Relaxed structures from a DFT study of Gd in place of Hf at the 180° domain wall on (010) in polar orthorhombic (Pca21) Hf0.5Zr0.5O2

They can include metastable forms and reference structures, such as a clean host or a free molecule. Learned potentials proposed many of the starting structures, and made any amorphous part.

The defect with the wall at one place (GdHf27O112Zr28, charge -1), relaxed in r2SCAN+rVV10:
168
Lattice="5.0629 5.2509 0 -5.0629 5.2509 0 0.001 0.0001 35.2089" pbc="T T T"
O -1.29 1.374 0.248
O -1.29 6.626 0.247
O -3.838 6.498 0.251
O 1.225 6.499 0.25
Hf 0.009 2.801 1.161
Zr -2.525 5.072 1.166
Zr 2.538 5.072 1.165
Hf 0.008 8.052 1.161
O 1.891 3.267 2.123
O 1.891 8.518 2.123
O -0.631 4.556 2.151
O -0.631 9.807 2.151
O -0.612 1.932 2.897
O -3.156 5.894 2.921
O 1.906 5.894 2.921
O -0.612 7.182 2.897
Hf 0.037 0.17 3.863
Hf 0.037 5.421 3.863
Zr -2.494 7.701 3.856
Zr 2.569 7.701 3.856
O -1.221 3.858 4.821
O -3.768 4.008 4.818
O 1.295 4.008 4.818
O -1.221 9.109 4.821
O 1.298 1.383 5.242
O -1.219 6.484 5.24
O 3.844 6.484 5.24
O 1.298 6.634 5.242
Hf 0.04 2.796 6.188
Zr -2.492 5.076 6.195
Zr 2.571 5.076 6.195
Hf 0.04 8.047 6.188
O -3.151 3.269 7.139
O 1.912 3.269 7.139
O -0.607 4.557 7.163
O -0.606 9.808 7.163
O -0.618 1.932 7.91
O -3.159 5.892 7.938
O 1.904 5.892 7.937
O -0.618 7.183 7.91
Hf 0.023 0.176 8.891
Hf 0.023 5.427 8.891
Zr -2.51 7.698 8.886
Zr 2.553 7.698 8.886
O 1.244 3.876 9.81
O -1.272 3.999 9.813
O 3.791 3.999 9.813
O 1.244 9.127 9.81
O 1.274 1.371 10.259
O -1.241 6.505 10.262
O 3.822 6.505 10.262
O 1.274 6.621 10.259
Hf -0.018 2.802 11.199
Zr -2.547 5.073 11.206
Zr 2.516 5.073 11.206
Hf -0.017 8.053 11.199
O -1.897 3.267 12.137
O -1.897 8.517 12.136
O 0.626 4.559 12.165
O 0.625 9.811 12.164
O 0.62 1.929 12.908
O -1.897 5.9 12.932
O 3.167 5.899 12.932
O 0.622 7.179 12.907
Hf -0.028 0.169 13.902
Hf -0.028 5.421 13.902
Zr -2.56 7.706 13.896
Zr 2.504 7.704 13.897
O 1.225 3.855 14.843
O -1.291 4.016 14.838
O 3.77 4.016 14.835
O 1.226 9.104 14.835
O -3.823 6.481 15.247
O 1.24 6.477 15.248
O -1.278 1.389 15.255
O -1.278 6.641 15.251
Hf -0.022 2.793 16.231
Zr -2.556 5.081 16.24
Zr 2.511 5.08 16.243
Hf -0.021 8.045 16.231
O -1.868 3.284 17.173
O 0.657 4.539 17.211
O -1.867 8.532 17.175
O 0.641 9.805 17.186
O 0.665 1.91 17.907
O -1.845 5.917 17.932
O 3.212 5.906 17.944
O 0.677 7.153 17.898
Hf 0.004 0.16 18.939
Hf -0.004 5.427 18.932
Zr -2.539 7.709 18.929
Zr 2.54 7.703 18.925
O 1.262 9.104 19.789
O 1.253 3.865 19.875
O -1.263 4.013 19.857
O 3.796 4.006 19.872
O -1.254 1.38 20.299
O -3.794 6.49 20.256
O 1.256 6.504 20.279
O -1.261 6.647 20.274
Hf -0.003 2.808 21.268
Zr -2.518 5.073 21.265
Zr 2.508 5.083 21.275
Hf 0.004 8.058 21.251
O -4.318 4.527 22.087
O -1.831 3.293 22.241
O 0.618 4.608 22.206
O -1.798 8.605 22.274
O 0.747 2.021 22.92
O -1.883 5.921 23.006
O 3.013 5.96 22.99
O 0.586 7.235 23.015
Gd -0.024 0.122 23.945
Hf -0.022 5.426 23.969
Zr -2.543 7.712 23.994
Zr 2.493 7.715 23.987
O 1.208 3.885 24.932
O -1.285 4.026 24.953
O 3.71 3.936 25.054
O 1.271 9.034 25.063
O -1.349 1.436 25.418
O 1.206 6.46 25.361
O -1.274 6.606 25.369
O -3.784 6.572 25.452
Hf -0.028 2.796 26.311
Zr -2.563 5.084 26.331
Zr 2.487 5.085 26.329
Hf -0.046 8.02 26.341
O -1.855 3.316 27.348
O 0.651 4.536 27.344
O -1.87 8.544 27.371
O 0.635 9.795 27.351
O 0.608 1.93 28.076
O -1.883 5.915 28.081
O 3.165 5.91 28.087
O 0.644 7.16 28.057
Hf -0.054 0.169 29.023
Hf -0.048 5.415 29.027
Zr -2.59 7.704 29.028
Zr 2.493 7.708 29.015
O 1.212 3.857 30.02
O -1.3 4.019 30.022
O 3.761 4.02 30.026
O 1.216 9.103 30.013
O -1.322 1.395 30.431
O -3.87 6.473 30.433
O 1.195 6.477 30.426
O -1.318 6.64 30.426
Hf -0.052 2.793 31.362
Zr -2.585 5.079 31.365
Zr 2.479 5.083 31.366
Hf -0.051 8.045 31.357
O -1.917 3.274 32.338
O 3.145 3.273 32.337
O 0.602 4.549 32.363
O 0.604 9.799 32.363
O 0.604 1.933 33.105
O -1.917 5.89 33.132
O 3.147 5.89 33.133
O 0.606 7.184 33.102
Hf -0.036 0.176 34.062
Hf -0.037 5.428 34.062
Zr -2.566 7.697 34.054
Zr 2.497 7.697 34.056
O -1.259 3.879 35.007
O -3.806 3.994 35.01
O 1.257 3.994 35.01
O -1.259 9.13 35.007

The defect with the wall at one place (GdHf27O112Zr28, charge -1), relaxed in r2SCAN+rVV10:
168
Lattice="5.0629 5.2509 0 -5.0629 5.2509 0 0.001 0.0001 35.2089" pbc="T T T"
O -1.212 1.37 0.209
O -3.76 6.504 0.212
O 1.303 6.504 0.212
O -1.213 6.621 0.209
Hf 0.079 2.802 1.149
Hf 0.079 8.053 1.149
Zr -2.454 5.072 1.156
Zr 2.609 5.073 1.156
O -3.104 3.266 2.085
O 1.959 3.267 2.087
O -0.565 4.559 2.115
O -0.563 9.811 2.113
O -0.558 1.929 2.858
O -3.105 5.899 2.882
O 1.959 5.9 2.881
O -0.56 7.179 2.857
Zr -2.442 7.703 3.846
Zr 2.621 7.705 3.846
Hf 0.09 0.169 3.851
Hf 0.09 5.42 3.851
O -1.163 3.854 4.792
O -3.708 4.015 4.785
O 1.353 4.016 4.787
O -1.164 9.104 4.785
O -1.178 1.23 5.196
O 1.339 1.388 5.204
O -1.178 6.477 5.197
O 1.34 6.641 5.2
Hf 0.084 2.793 6.18
Zr -2.449 5.079 6.193
Zr 2.618 5.081 6.189
Hf 0.083 8.045 6.18
O -3.134 3.28 7.124
O 1.931 3.283 7.122
O -0.579 9.804 7.135
O -0.595 4.538 7.161
O -0.614 7.153 7.847
O -0.603 1.91 7.856
O -3.15 5.905 7.893
O 1.907 5.916 7.881
Hf 0.059 0.159 8.888
Hf 0.067 5.427 8.881
Zr -2.478 7.703 8.875
Zr 2.602 7.708 8.878
O -1.199 9.103 9.738
O -1.19 3.864 9.824
O -3.734 4.005 9.821
O 1.325 4.012 9.806
O 1.316 1.379 10.248
O -1.193 6.503 10.229
O 3.856 6.489 10.206
O 1.324 6.646 10.224
Hf 0.066 2.807 11.217
Zr -2.446 5.082 11.224
Zr 2.581 5.072 11.213
Hf 0.058 8.057 11.2
O -0.682 9.777 12.036
O 1.894 3.292 12.19
O -3.202 3.351 12.223
O -0.555 4.607 12.155
O -0.683 2.021 12.87
O -2.95 5.958 12.939
O 1.947 5.919 12.955
O -0.523 7.234 12.964
Gd 0.087 0.121 13.895
Hf 0.084 5.424 13.918
Zr -2.431 7.713 13.936
Zr 2.606 7.711 13.943
O -1.146 3.884 14.882
O 1.348 4.025 14.902
O -3.648 3.934 15.003
O -1.209 9.032 15.013
O -1.144 6.459 15.31
O 1.337 6.605 15.319
O -1.217 1.32 15.402
O -3.651 6.686 15.367
Hf 0.09 2.794 16.26
Zr -2.425 5.083 16.279
Zr 2.625 5.082 16.281
Hf 0.108 8.018 16.291
O -3.131 3.292 17.321
O 1.916 3.315 17.299
O -0.59 4.535 17.294
O -0.574 9.793 17.301
O -0.546 1.929 18.025
O -3.104 5.909 18.036
O 1.945 5.914 18.03
O -0.583 7.158 18.006
Hf 0.116 0.168 18.972
Hf 0.11 5.413 18.976
Zr -2.431 7.707 18.965
Zr 2.652 7.703 18.977
O -1.15 3.856 19.969
O -3.699 4.019 19.975
O 1.362 4.018 19.971
O -1.154 9.101 19.963
O -1.131 1.221 20.383
O -1.133 6.476 20.375
O -3.679 6.644 20.38
O 1.38 6.639 20.376
Hf 0.115 2.792 21.311
Zr -2.416 5.082 21.315
Zr 2.647 5.078 21.315
Hf 0.113 8.043 21.306
O -3.082 3.272 22.286
O 1.979 3.273 22.288
O -0.54 4.548 22.313
O -0.541 9.797 22.312
O -0.542 1.932 23.055
O -3.084 5.889 23.082
O 1.98 5.889 23.081
O -0.543 7.182 23.052
Hf 0.098 0.174 24.012
Hf 0.099 5.426 24.012
Zr -2.434 7.695 24.005
Zr 2.628 7.696 24.004
O 1.322 3.878 24.956
O -1.194 3.993 24.959
O 1.321 9.129 24.956
O -1.194 9.244 24.959
O -1.163 1.246 25.409
O -1.163 6.498 25.408
O -3.711 6.624 25.406
O 1.352 6.625 25.406
Hf 0.053 2.8 26.319
Zr -2.476 5.071 26.324
Zr 2.587 5.071 26.324
Hf 0.054 8.051 26.32
O -1.829 3.266 27.282
O -4.37 4.555 27.31
O 0.693 4.555 27.309
O -1.829 8.517 27.282
O 0.674 1.931 28.055
O -1.844 5.894 28.079
O 3.218 5.894 28.08
O 0.674 7.182 28.055
Hf 0.025 0.17 29.022
Hf 0.025 5.42 29.022
Zr -2.507 7.701 29.015
Zr 2.556 7.701 29.015
O 1.283 3.858 29.979
O -1.233 4.008 29.976
O 3.83 4.008 29.976
O 1.283 9.109 29.979
O -1.235 1.383 30.401
O -3.782 6.483 30.398
O 1.281 6.483 30.398
O -1.235 6.634 30.401
Hf 0.022 2.796 31.347
Hf 0.022 8.046 31.347
Zr -2.509 5.076 31.354
Zr 2.554 5.076 31.354
O -1.85 3.269 32.297
O 0.669 4.557 32.322
O -1.85 8.52 32.297
O 0.669 9.808 32.322
O 0.681 1.932 33.068
O -1.841 5.892 33.096
O 3.221 5.892 33.096
O 0.681 7.183 33.068
Hf 0.039 0.176 34.049
Hf 0.039 5.427 34.049
Zr -2.491 7.698 34.044
Zr 2.572 7.698 34.044
O -1.181 3.876 34.969
O -3.728 3.999 34.971
O 1.335 3.999 34.972
O -1.181 9.126 34.969

The defect with the wall at one place (GdHf27O112Zr28, charge -1), relaxed in r2SCAN+rVV10:
168
Lattice="5.0629 5.2509 0 -5.0629 5.2509 0 0.001 0.0001 35.2089" pbc="T T T"
O -1.276 1.372 0.231
O -3.824 6.5 0.233
O 1.239 6.5 0.233
O -1.276 6.622 0.231
Hf 0.021 2.801 1.157
Zr -2.512 5.07 1.162
Zr 2.551 5.07 1.162
Hf 0.021 8.052 1.157
O 1.905 3.264 2.106
O -0.617 4.557 2.134
O 1.905 8.515 2.106
O -0.617 9.808 2.134
O -0.604 1.929 2.88
O -3.148 5.896 2.904
O 1.915 5.895 2.904
O -0.604 7.18 2.88
Hf 0.046 0.169 3.859
Hf 0.046 5.42 3.859
Zr -2.485 7.701 3.853
Zr 2.578 7.701 3.853
O -1.208 3.857 4.803
O -3.755 4.009 4.8
O 1.308 4.008 4.801
O -1.208 9.108 4.803
O 1.303 1.382 5.225
O -1.213 6.484 5.223
O 3.85 6.484 5.223
O 1.303 6.633 5.225
Hf 0.05 2.796 6.184
Zr -2.482 5.074 6.192
Zr 2.581 5.075 6.191
Hf 0.05 8.047 6.184
O -3.139 3.266 7.12
O 1.922 3.267 7.122
O -0.596 4.559 7.146
O -0.595 9.81 7.146
O -0.613 1.929 7.894
O -3.155 5.894 7.92
O 1.909 5.894 7.919
O -0.614 7.18 7.892
Hf 0.029 0.175 8.887
Hf 0.029 5.427 8.886
Zr -2.504 7.699 8.882
Zr 2.559 7.698 8.882
O 1.248 3.875 9.796
O -1.268 4.001 9.796
O 3.794 4 9.793
O 1.248 9.123 9.789
O 1.278 1.37 10.242
O -1.238 6.505 10.245
O 3.826 6.505 10.248
O 1.279 6.618 10.242
Hf -0.012 2.803 11.195
Zr -2.544 5.072 11.202
Zr 2.523 5.071 11.206
Hf -0.011 8.054 11.194
O -1.895 3.263 12.114
O -1.893 8.511 12.116
O 0.618 9.823 12.13
O 0.632 4.557 12.154
O 0.626 1.928 12.895
O -1.88 5.899 12.917
O 3.177 5.888 12.929
O 0.639 7.17 12.885
Hf -0.004 0.163 13.903
Hf -0.012 5.43 13.897
Zr -2.546 7.704 13.894
Zr 2.533 7.698 13.89
O 1.259 9.11 14.746
O 1.249 3.87 14.832
O -1.266 4.003 14.815
O 3.793 3.996 14.829
O -3.797 6.494 15.225
O 1.253 6.507 15.247
O -1.265 6.64 15.242
O -1.257 1.373 15.266
Hf -0.006 2.806 16.228
Zr -2.522 5.069 16.225
Zr 2.505 5.079 16.236
Hf 0 8.056 16.21
O -4.327 4.527 17.044
O -1.839 3.289 17.199
O 0.611 4.607 17.164
O -1.806 8.6 17.232
O 0.738 2.023 17.884
O -1.892 5.916 17.969
O 3.005 5.954 17.954
O 0.578 7.235 17.977
Gd -0.026 0.121 18.906
Hf -0.025 5.424 18.93
Zr 2.49 7.712 18.948
Zr -2.547 7.71 18.955
O 1.206 3.883 19.893
O -1.287 4.023 19.914
O 3.708 3.933 20.015
O 1.269 9.032 20.024
O 1.204 6.458 20.321
O -1.276 6.604 20.33
O -1.351 1.434 20.379
O -3.786 6.57 20.413
Hf -0.029 2.794 21.272
Zr -2.564 5.083 21.292
Zr 2.486 5.083 21.29
Hf -0.047 8.018 21.302
O -1.851 3.316 22.311
O 0.654 4.532 22.307
O -1.866 8.545 22.335
O 0.639 9.79 22.314
O 0.61 1.927 23.034
O -1.882 5.915 23.04
O 3.167 5.909 23.046
O 0.647 7.156 23.016
Hf -0.056 0.166 23.983
Hf -0.049 5.412 23.987
Zr -2.591 7.704 23.988
Zr 2.492 7.708 23.975
O 1.212 3.851 24.987
O -1.299 4.023 24.99
O 3.761 4.024 24.994
O 1.216 9.096 24.981
O -1.322 1.401 25.387
O -3.871 6.464 25.39
O 1.194 6.468 25.383
O -1.319 6.647 25.383
Hf -0.048 2.787 26.326
Zr -2.581 5.081 26.33
Zr 2.482 5.085 26.331
Hf -0.047 8.039 26.322
O -1.883 3.29 27.325
O -1.884 8.54 27.324
O 0.637 4.528 27.351
O 0.638 9.777 27.351
O 0.627 1.911 28.048
O 0.628 7.162 28.045
O -1.893 5.908 28.072
O 3.171 5.908 28.073
Hf -0.049 0.164 29.026
Hf -0.05 5.416 29.026
Zr -2.581 7.704 29.017
Zr 2.481 7.703 29.018
O 1.213 3.85 30.005
O -1.304 4.014 30.002
O 3.759 4.014 30.002
O 1.213 9.1 30.005
O -1.315 1.389 30.414
O -3.862 6.475 30.412
O 1.201 6.475 30.412
O -1.315 6.64 30.414
Hf -0.05 2.792 31.357
Zr -2.581 5.077 31.362
Zr 2.481 5.077 31.362
Hf -0.05 8.043 31.357
O -1.914 3.272 32.321
O 3.149 3.272 32.321
O 0.604 4.551 32.346
O 0.604 9.802 32.346
O 0.616 1.931 33.087
O -1.906 5.89 33.115
O 3.156 5.89 33.115
O 0.616 7.182 33.087
Hf -0.025 0.175 34.059
Hf -0.025 5.426 34.059
Zr -2.555 7.696 34.053
Zr 2.508 7.696 34.053
O -1.245 3.876 34.99
O -3.792 3.995 34.992
O 1.271 3.995 34.993
O -1.245 9.127 34.99

The defect with the wall at one place (GdHf27O112Zr28, charge -1), relaxed in r2SCAN+rVV10:
168
Lattice="5.0629 5.2509 0 -5.0629 5.2509 0 0.001 0.0001 35.2089" pbc="T T T"
O -1.273 1.372 0.231
O -3.821 6.5 0.233
O 1.242 6.5 0.233
O -1.273 6.622 0.231
Hf 0.024 2.8 1.157
Zr -2.509 5.071 1.162
Zr 2.554 5.07 1.162
Hf 0.024 8.051 1.157
O 1.906 3.265 2.108
O -0.615 4.555 2.136
O 1.907 8.516 2.108
O -0.616 9.806 2.136
O -0.6 1.926 2.878
O -3.144 5.896 2.902
O 1.919 5.896 2.902
O -0.6 7.177 2.878
Hf 0.054 0.166 3.859
Hf 0.054 5.418 3.859
Zr -2.477 7.702 3.852
Zr 2.586 7.702 3.852
O -1.199 3.851 4.81
O -3.746 4.013 4.808
O 1.317 4.013 4.808
O -1.199 9.102 4.81
O 1.312 1.388 5.221
O -1.205 6.476 5.219
O 3.858 6.476 5.219
O 1.312 6.639 5.221
Hf 0.055 2.791 6.189
Zr -2.475 5.077 6.196
Zr 2.587 5.077 6.196
Hf 0.056 8.041 6.189
O -3.159 3.281 7.146
O 1.903 3.282 7.147
O -0.616 4.539 7.172
O -0.617 9.789 7.173
O -0.624 1.907 7.875
O -3.166 5.914 7.9
O 1.898 5.913 7.901
O -0.622 7.158 7.876
Hf 0.056 0.164 8.889
Hf 0.057 5.413 8.89
Zr -2.474 7.705 8.885
Zr 2.588 7.705 8.886
O -1.188 3.848 9.827
O -3.739 4.016 9.82
O 1.327 4.015 9.828
O -1.19 9.099 9.832
O 1.313 1.386 10.238
O -1.202 6.479 10.238
O 3.86 6.479 10.24
O 1.313 6.631 10.24
Hf 0.064 2.793 11.221
Zr -2.467 5.072 11.226
Zr 2.598 5.072 11.229
Hf 0.068 8.046 11.219
O -3.111 3.251 12.121
O 1.93 3.268 12.146
O -0.584 4.556 12.175
O -0.583 9.806 12.177
O -0.603 1.919 12.918
O -3.149 5.898 12.932
O 1.911 5.89 12.949
O -0.608 7.172 12.911
Hf 0.043 0.168 13.935
Hf 0.033 5.429 13.923
Zr -2.498 7.699 13.914
Zr 2.573 7.692 13.905
O 1.271 9.112 14.737
O 1.26 3.882 14.829
O -1.257 3.995 14.819
O 3.802 3.987 14.829
O 1.289 1.38 15.255
O -1.236 6.513 15.271
O 3.831 6.502 15.297
O 1.282 6.629 15.277
Hf -0.005 2.811 16.232
Zr -2.519 5.056 16.232
Zr 2.504 5.074 16.241
Hf -0.003 8.063 16.212
O -4.37 4.561 17.009
O 0.577 4.627 17.147
O -1.876 3.271 17.184
O -1.843 8.58 17.213
O 0.696 2.051 17.919
O -1.93 5.901 17.991
O 2.968 5.934 17.981
O 0.545 7.258 17.997
Gd -0.03 0.123 18.908
Hf -0.033 5.431 18.933
Zr -2.559 7.71 18.96
Zr 2.484 7.706 18.957
O 1.203 3.894 19.895
O -1.289 4.019 19.91
O 3.705 3.929 20.01
O 1.267 9.038 20.023
O 1.2 6.464 20.327
O -1.28 6.601 20.336
O 1.274 1.324 20.42
O -1.353 1.431 20.386
Hf -0.032 2.797 21.272
Zr -2.566 5.083 21.293
Zr 2.485 5.084 21.29
Hf -0.05 8.021 21.302
O -1.857 3.318 22.31
O 0.649 4.536 22.307
O -1.871 8.547 22.333
O 0.633 9.794 22.313
O 0.604 1.931 23.037
O -1.888 5.916 23.042
O 3.161 5.91 23.049
O 0.641 7.16 23.018
Hf -0.058 0.169 23.983
Hf -0.051 5.415 23.988
Zr -2.594 7.706 23.988
Zr 2.489 7.709 23.977
O 1.21 3.854 24.987
O -1.301 4.024 24.989
O 3.759 4.025 24.994
O 1.214 9.099 24.981
O -1.324 1.403 25.389
O -3.872 6.467 25.391
O 1.193 6.471 25.384
O -1.321 6.649 25.384
Hf -0.05 2.789 26.327
Zr -2.582 5.083 26.33
Zr 2.481 5.087 26.331
Hf -0.048 8.041 26.322
O -1.885 3.292 27.324
O -1.886 8.542 27.324
O 0.636 4.53 27.351
O 0.637 9.78 27.35
O 0.626 1.914 28.048
O 0.627 7.164 28.045
O -1.894 5.91 28.072
O 3.171 5.91 28.073
Hf -0.049 0.166 29.026
Hf -0.05 5.418 29.026
Zr -2.581 7.705 29.017
Zr 2.481 7.705 29.018
O 1.213 3.851 30.005
O -1.304 4.015 30.002
O 3.76 4.016 30.002
O 1.213 9.102 30.005
O -1.314 1.39 30.414
O -3.861 6.476 30.412
O 1.202 6.476 30.412
O -1.314 6.641 30.414
Hf -0.049 2.793 31.357
Zr -2.58 5.079 31.362
Zr 2.482 5.079 31.362
Hf -0.049 8.044 31.357
O -1.912 3.273 32.321
O 3.15 3.273 32.321
O 0.606 4.552 32.346
O 0.606 9.802 32.346
O 0.618 1.932 33.087
O -1.904 5.891 33.115
O 3.158 5.891 33.115
O 0.618 7.182 33.087
Hf -0.022 0.176 34.059
Hf -0.022 5.426 34.059
Zr -2.552 7.696 34.053
Zr 2.511 7.696 34.053
O -1.241 3.876 34.99
O -3.789 3.996 34.993
O 1.274 3.996 34.993
O -1.242 9.127 34.99

The defect with the wall at one place (GdHf27O112Zr28, charge -1), relaxed in r2SCAN+rVV10:
168
Lattice="5.0629 5.2509 0 -5.0629 5.2509 0 0.001 0.0001 35.2089" pbc="T T T"
O -1.22 1.371 0.226
O -3.767 6.501 0.229
O 1.295 6.5 0.229
O -1.22 6.622 0.226
Hf 0.076 2.8 1.153
Zr -2.457 5.071 1.158
Zr 2.606 5.071 1.158
Hf 0.076 8.052 1.153
O -3.107 3.266 2.104
O 1.955 3.267 2.104
O -0.567 4.555 2.132
O -0.567 9.806 2.132
O -0.553 1.928 2.874
O -3.098 5.896 2.898
O 1.966 5.896 2.898
O -0.553 7.179 2.873
Zr -2.432 7.703 3.848
Zr 2.631 7.703 3.848
Hf 0.099 0.168 3.854
Hf 0.099 5.419 3.854
O -1.156 3.852 4.806
O -3.703 4.014 4.804
O 1.36 4.014 4.804
O -1.156 9.103 4.806
O -1.162 1.225 5.214
O -1.162 6.475 5.214
O -3.709 6.641 5.216
O 1.354 6.641 5.216
Hf 0.096 2.791 6.184
Zr -2.435 5.079 6.192
Zr 2.628 5.08 6.192
Hf 0.096 8.042 6.184
O -3.124 3.285 7.143
O 1.939 3.285 7.145
O -0.583 4.537 7.171
O -0.581 9.789 7.17
O -0.588 1.908 7.869
O -3.132 5.915 7.894
O 1.931 5.916 7.894
O -0.589 7.158 7.868
Hf 0.092 0.164 8.885
Hf 0.092 5.415 8.885
Zr -2.439 7.706 8.88
Zr 2.624 7.708 8.879
O -1.155 3.846 9.833
O -3.701 4.022 9.825
O 1.361 4.023 9.828
O -1.156 9.095 9.826
O -1.17 1.225 10.227
O -1.17 6.472 10.228
O -3.716 6.643 10.235
O 1.347 6.645 10.231
Hf 0.094 2.792 11.218
Zr -2.439 5.079 11.229
Zr 2.628 5.08 11.227
Hf 0.093 8.044 11.217
O -3.124 3.279 12.161
O 1.941 3.282 12.159
O -0.586 4.538 12.198
O -0.569 9.804 12.173
O -0.594 1.907 12.893
O -3.142 5.906 12.929
O 1.916 5.917 12.917
O -0.606 7.15 12.882
Hf 0.07 0.159 13.925
Hf 0.077 5.427 13.918
Zr -2.467 7.701 13.912
Zr 2.612 7.709 13.915
O 1.337 4.008 14.835
O -1.188 9.105 14.77
O -1.179 3.867 14.858
O -3.721 4 14.854
O -1.192 1.246 15.245
O -1.179 6.508 15.268
O -3.732 6.622 15.288
O 1.337 6.641 15.263
Zr 2.599 5.067 16.242
Hf 0.075 8.061 16.236
Hf 0.085 2.81 16.251
Zr -2.426 5.078 16.259
O -0.64 9.799 17.05
O -3.169 3.344 17.248
O 1.941 3.275 17.196
O -0.516 4.619 17.171
O -0.643 2.04 17.925
O -2.9 5.946 17.995
O 1.968 5.9 17.997
O -0.492 7.254 18.017
Gd 0.119 0.124 18.924
Hf 0.073 5.435 18.955
Zr -2.427 7.724 18.974
Zr 2.609 7.676 18.973
O 1.301 3.903 19.888
O -1.193 4.006 19.905
O 1.386 9.037 20.033
O -1.24 9.171 19.998
O -1.217 1.316 20.427
O -1.157 6.494 20.364
O 1.322 6.565 20.353
O -3.651 6.681 20.417
Hf 0.056 2.803 21.271
Zr -2.47 5.073 21.294
Zr 2.584 5.076 21.295
Hf 0.053 8.023 21.302
O -1.79 3.302 22.299
O 0.715 4.549 22.294
O -4.366 4.558 22.297
O -1.802 8.536 22.315
O 0.67 1.938 23.043
O 0.699 7.174 23.039
O -1.826 5.903 23.06
O 3.215 5.896 23.072
Hf 0.018 0.171 23.984
Hf 0.026 5.417 23.989
Zr -2.515 7.702 23.986
Zr 2.566 7.706 23.982
O 1.288 3.857 24.981
O -1.224 4.018 24.985
O 3.837 4.018 24.988
O 1.291 9.104 24.975
O -1.244 1.397 25.393
O -3.794 6.471 25.39
O 1.271 6.474 25.389
O -1.243 6.644 25.388
Hf 0.027 2.79 26.323
Zr -2.507 5.082 26.326
Zr 2.557 5.084 26.327
Hf 0.027 8.042 26.319
O -1.815 3.29 27.32
O -4.356 4.53 27.346
O 0.707 4.531 27.347
O -1.815 8.54 27.32
O 0.693 1.914 28.047
O 0.693 7.165 28.045
O -1.828 5.908 28.071
O 3.237 5.908 28.072
Hf 0.017 0.165 29.023
Hf 0.017 5.417 29.022
Zr -2.515 7.705 29.014
Zr 2.548 7.705 29.014
O 1.278 3.851 30.001
O -1.239 4.015 29.998
O 3.824 4.015 29.998
O 1.277 9.102 30.001
O -1.25 1.389 30.411
O -3.797 6.476 30.409
O 1.266 6.477 30.409
O -1.25 6.64 30.411
Hf 0.014 2.793 31.352
Zr -2.518 5.078 31.358
Zr 2.545 5.078 31.358
Hf 0.014 8.044 31.353
O -1.853 3.272 32.317
O 0.666 4.552 32.342
O -1.853 8.523 32.317
O 0.666 9.803 32.342
O 0.675 1.931 33.084
O -1.847 5.891 33.111
O 3.215 5.891 33.111
O 0.675 7.182 33.084
Zr -2.497 7.696 34.048
Zr 2.566 7.696 34.048
Hf 0.033 0.175 34.054
Hf 0.033 5.426 34.054
O -1.188 3.876 34.986
O -3.736 3.996 34.989
O 1.327 3.996 34.989
O -1.188 9.127 34.986
